Relaxed structures: Cmc21 ZrGeTe4(010) on Cmce Bi2TeO6(010)

2 cells of ZrGeTe4(010) on 3 of Bi2TeO6(010), with [100] along [10-1]; the film is strained by +2.7% and −5.0% in the plane and +1.4% along its normal. The learned potential PET-MAD placed the film on the substrate, for up to three pairs of terminations. DFT then relaxed up to 6 Å on each side of the interface, with the rest of the substrate held and the rest of the film rigid, and the same atoms of each slab alone.

The interface (36 Bi, 12 Ge, 108 O, 66 Te and 12 Zr atoms), relaxed in r2SCAN+rVV10:
234
Lattice="5.362 5.3732 0 -10.7241 5.3732 0 0 0 64" pbc="T T F"
O -1.409 1.718 6.89
O -9.453 6.346 6.893
O -4.091 6.346 6.893
O 1.271 6.346 6.893
O -6.771 7.091 6.89
O -1.409 7.091 6.89
Bi 0.225 2.377 7.95
Bi -7.817 5.683 7.941
Bi -2.455 5.683 7.941
Bi 2.907 5.683 7.941
Bi -5.137 7.751 7.95
Bi 0.225 7.751 7.95
O -0.152 0.562 9.215
O -2.833 2.119 9.217
O -5.514 5.935 9.215
O -0.152 5.935 9.215
O -8.195 7.492 9.217
O -2.833 7.492 9.217
O -6.497 3.772 10.533
O -1.135 3.772 10.533
O -3.817 4.286 10.532
O 1.545 4.286 10.532
O -6.497 9.145 10.533
O -3.817 9.659 10.532
Te -2.719 2.679 11.025
Te 2.643 2.679 11.025
Te -5.399 5.378 11.024
Te -0.037 5.378 11.024
Te 5.325 5.378 11.024
Te -2.719 8.053 11.025
O -1.618 1.099 11.49
O 1.063 1.587 11.488
O -6.98 6.473 11.49
O -1.618 6.473 11.49
O -4.3 6.96 11.488
O 1.063 6.96 11.488
O -2.681 3.08 12.861
O 2.681 3.08 12.861
O -5.362 4.98 12.861
O 0 4.98 12.861
O -2.681 8.453 12.861
O -5.362 10.353 12.861
Bi -5.362 2.739 13.875
Bi 0 2.739 13.875
Bi -8.043 5.321 13.875
Bi -2.681 5.321 13.875
Bi 2.681 5.321 13.875
Bi -5.362 8.112 13.875
O -6.703 4.03 15.143
O -4.021 4.03 15.143
O -1.34 4.03 15.143
O 1.341 4.03 15.143
O 4.022 4.03 15.143
O -4.022 9.403 15.143
O -1.34 1.343 15.181
O 1.34 1.343 15.181
O -6.702 6.717 15.181
O -4.021 6.717 15.181
O -1.341 6.717 15.181
O 1.341 6.717 15.181
Bi 0 0.052 16.449
Bi -2.681 2.635 16.449
Bi -5.362 5.425 16.449
Bi 0 5.425 16.449
Bi -8.043 8.008 16.449
Bi -2.681 8.008 16.449
O 0 2.293 17.463
O -8.043 5.766 17.463
O -2.681 5.766 17.463
O 2.681 5.766 17.463
O -5.362 7.667 17.463
O 0 7.667 17.463
O -6.702 4.03 18.843
O -4.021 4.03 18.843
O -1.34 4.03 18.843
O 1.341 4.03 18.843
O 4.022 4.03 18.843
O -4.022 9.403 18.843
Te -5.362 2.687 19.285
Te 0 2.687 19.285
Te -8.043 5.373 19.285
Te -2.681 5.373 19.285
Te 2.681 5.373 19.285
Te -5.362 8.06 19.285
O -1.34 1.343 19.726
O 1.341 1.343 19.726
O -6.703 6.717 19.726
O -4.021 6.717 19.726
O -1.341 6.717 19.726
O 1.341 6.717 19.726
O -5.362 3.08 21.106
O 0 3.08 21.106
O -8.043 4.98 21.106
O -2.681 4.98 21.106
O 2.681 4.98 21.106
O -5.362 8.453 21.106
Bi -2.681 2.739 22.121
Bi 2.681 2.739 22.121
Bi -5.362 5.321 22.121
Bi 0 5.321 22.121
Bi -2.681 8.112 22.121
Bi -5.362 10.695 22.121
O -1.34 1.343 23.427
O 1.34 1.343 23.427
O -6.703 4.03 23.388
O -4.021 4.03 23.388
O -1.34 4.03 23.388
O 1.341 4.03 23.388
O 4.022 4.03 23.388
O -6.702 6.717 23.427
O -4.021 6.717 23.427
O -1.341 6.717 23.427
O 1.341 6.717 23.427
O -4.022 9.403 23.388
Bi 0 2.635 24.694
Bi -8.043 5.425 24.694
Bi -2.681 5.425 24.694
Bi 2.681 5.425 24.694
Bi -5.362 8.008 24.694
Bi 0 8.008 24.694
O 0 0.393 25.708
O -2.681 2.293 25.708
O -5.362 5.766 25.708
O 0 5.766 25.708
O -8.043 7.667 25.708
O -2.681 7.667 25.708
O -4.286 3.795 27.113
O -1.608 4.26 27.123
O 1.039 3.77 27.15
O -6.974 4.278 27.168
O 3.739 4.266 27.161
O -4.297 9.145 27.154
Te 2.627 2.671 27.548
Te -5.369 5.376 27.535
Te -0.047 5.361 27.535
Te -2.711 8.061 27.526
Te -2.727 2.67 27.561
Te 5.329 5.386 27.555
O -1.129 1.597 28.003
O -9.15 6.43 27.958
O 1.542 6.423 27.966
O -3.822 6.487 27.972
O -6.507 6.955 28.007
O -1.17 6.939 28.068
O 2.483 3.126 29.384
O -2.778 3.155 29.379
O -5.472 4.853 29.358
O -0.156 4.963 29.406
O -2.815 8.503 29.387
O -5.459 10.262 29.377
Bi -5.154 8.21 30.326
Bi 2.764 4.981 30.488
Bi -7.569 4.921 30.562
Bi -0.262 3.242 30.769
Bi -1.565 6.522 30.894
Bi -4.072 4.119 31.009
O -3.618 6.217 30.976
O -6.243 3.722 31.552
O -6.655 9.197 31.568
O 1.226 4.293 31.714
O -1.66 4.505 31.667
O -3.767 9.167 31.688
Te -6.556 7.187 33.071
Te -9.85 5.092 33.207
Te -5.095 5.372 34.555
Te -2.418 8.081 34.61
Te 0.563 2.415 34.78
Te 3.247 5.051 34.813
Zr -7.914 5.529 35.319
Zr -5.182 8.337 35.343
Te -1.83 4.797 36.442
Te 0.86 7.482 36.444
Ge -1.012 1.289 36.617
Ge 1.729 3.948 36.671
Ge -6.354 3.914 37.236
Ge -3.639 6.655 37.221
Te -7.137 7.511 37.41
Te -4.48 10.257 37.453
Zr -2.555 2.847 38.529
Zr 0.111 5.531 38.522
Te -4.725 5.004 39.068
Te -2.044 7.691 39.068
Te 0.259 2.713 39.43
Te 2.94 5.4 39.43
Te -1.435 4.42 40.753
Te 1.246 7.106 40.753
Te -8.134 5.768 41.345
Te -5.453 8.454 41.345
Te -6.451 4.044 42.666
Te -3.77 6.731 42.666
Te -0.699 0.981 43.032
Te 1.982 3.668 43.032
Zr -6.572 6.877 43.578
Zr -3.891 9.563 43.578
Te -3.168 3.456 44.679
Te -0.487 6.143 44.679
Ge 0.355 2.604 44.841
Ge 3.037 5.29 44.841
Ge -5.011 5.279 45.502
Ge -2.33 7.966 45.502
Te -8.529 6.145 45.663
Te -5.848 8.832 45.663
Zr -1.209 4.19 46.763
Zr 1.473 6.877 46.763
Te -6.065 3.661 47.312
Te -3.384 6.347 47.312
Te -1.081 1.37 47.675
Te 1.6 4.056 47.675
Te -2.776 3.076 48.997
Te -0.095 5.763 48.997
Te -6.794 7.111 49.59
Te -4.113 9.797 49.59
Te -5.111 5.388 50.91
Te -2.43 8.074 50.91
Te 0.641 2.325 51.277
Te 3.322 5.011 51.277
Zr -7.913 5.533 51.823
Zr -5.232 8.22 51.823
Te -1.844 4.821 52.871
Te 0.837 7.508 52.871
Ge -0.992 1.276 53.068
Ge 1.688 3.962 53.068
Ge -6.356 3.962 53.725
Ge -3.675 6.648 53.725
Te -7.204 7.508 53.899
Te -4.523 10.195 53.899
Zr -2.546 2.837 54.948
Zr 0.135 5.523 54.948
Te -4.741 5.03 55.531
Te -2.06 7.717 55.531
Te 0.257 2.711 55.893
Te 2.938 5.397 55.893
Te -1.473 4.454 57.128
Te 1.208 7.14 57.128

The strained slab of Cmc21 ZrGeTe4(010) alone (12 Ge, 48 Te and 12 Zr atoms), relaxed in r2SCAN+rVV10:
72
Lattice="5.362 5.3732 0 -10.7241 5.3732 0 0 0 38.4" pbc="T T F"
Te -6.843 7.148 7.228
Te -4.161 9.835 7.228
Te -5.117 5.419 8.451
Te -2.436 8.105 8.451
Te 0.627 2.34 8.838
Te 3.308 5.027 8.838
Zr -7.916 5.534 9.431
Zr -5.235 8.22 9.431
Te -1.837 4.819 10.461
Te 0.844 7.506 10.461
Ge -0.997 1.281 10.647
Ge 1.684 3.968 10.648
Ge -6.355 3.958 11.29
Ge -3.674 6.645 11.29
Te -7.209 7.516 11.505
Te -4.529 10.203 11.505
Zr -2.553 2.847 12.54
Zr 0.128 5.534 12.54
Te -4.726 5.011 13.093
Te -2.045 7.698 13.093
Te 0.258 2.72 13.456
Te 2.939 5.407 13.456
Te -1.437 4.426 14.778
Te 1.244 7.113 14.778
Te -8.135 5.774 15.37
Te -5.454 8.461 15.37
Te -6.452 4.051 16.691
Te -3.771 6.738 16.691
Te -0.701 0.988 17.058
Te 1.98 3.675 17.058
Zr -6.574 6.883 17.604
Zr -3.893 9.57 17.604
Te -3.17 3.463 18.705
Te -0.489 6.15 18.705
Ge 0.354 2.611 18.867
Ge 3.035 5.298 18.867
Ge -5.012 5.286 19.528
Ge -2.331 7.973 19.528
Te -8.53 6.152 19.689
Te -5.849 8.838 19.689
Zr -1.21 4.197 20.788
Zr 1.471 6.884 20.788
Te -6.067 3.668 21.338
Te -3.386 6.354 21.338
Te -1.083 1.377 21.7
Te 1.599 4.064 21.7
Te -2.777 3.083 23.023
Te -0.096 5.77 23.023
Te -6.795 7.118 23.615
Te -4.114 9.804 23.615
Te -5.112 5.395 24.936
Te -2.431 8.081 24.936
Te 0.64 2.332 25.302
Te 3.321 5.018 25.302
Zr -7.914 5.54 25.848
Zr -5.233 8.227 25.848
Te -1.845 4.828 26.896
Te 0.836 7.514 26.896
Ge -0.994 1.283 27.094
Ge 1.687 3.969 27.094
Ge -6.358 3.969 27.75
Ge -3.677 6.655 27.75
Te -7.205 7.515 27.924
Te -4.524 10.202 27.924
Zr -2.547 2.844 28.974
Zr 0.134 5.53 28.974
Te -4.743 5.037 29.556
Te -2.062 7.724 29.556
Te 0.256 2.718 29.919
Te 2.937 5.404 29.919
Te -1.474 4.461 31.154
Te 1.207 7.147 31.154
